Relaxed crystal structures

Li2RhIr (P-6m2), relaxed in r2SCAN:
{"group": "P-6m2", "cell": {"a": 2.647, "c": 8.694}, "sites": [["Ir", "1a", 0, 0, 0], ["Rh", "1b", 0, 0, 0.5], ["Li", "2h", "1/3", "2/3", 0.2513]]}

Li6Ir3Sb (P-31m), relaxed in r2SCAN:
{"group": "P-31m", "cell": {"a": 4.672, "c": 8.435}, "sites": [["Ir", "1a", 0, 0, 0], ["Ir", "2c", "1/3", "2/3", 0], ["Sb", "1b", 0, 0, 0.5], ["Li", "6k", 0.3385, 0, 0.2509]]}

LiIr (P63/mmc), relaxed in r2SCAN:
{"group": "P6_3/mmc", "cell": {"a": 2.648, "c": 17.475}, "sites": [["Li", "2a", 0, 0, 0], ["Li", "2b", 0, 0, 0.25], ["Ir", "4f", "1/3", "2/3", 0.1251]]}

Li3Ir2Pd (P-6m2), relaxed in r2SCAN:
{"group": "P-6m2", "cell": {"a": 2.676, "c": 12.889}, "sites": [["Pd", "1c", "1/3", "2/3", 0], ["Li", "2g", 0, 0, 0.1657], ["Ir", "2i", "2/3", "1/3", 0.3313], ["Li", "1b", 0, 0, 0.5]]}

LiIr (R3m), relaxed in r2SCAN:
{"group": "R3m", "cell": {"a": 2.648, "c": 26.191}, "sites": [["Ir", "3a", 0, 0, 0], ["Ir", "3a", 0, 0, 0.1666], ["Li", "3a", 0, 0, 0.75], ["Li", "3a", 0, 0, 0.5833]]}
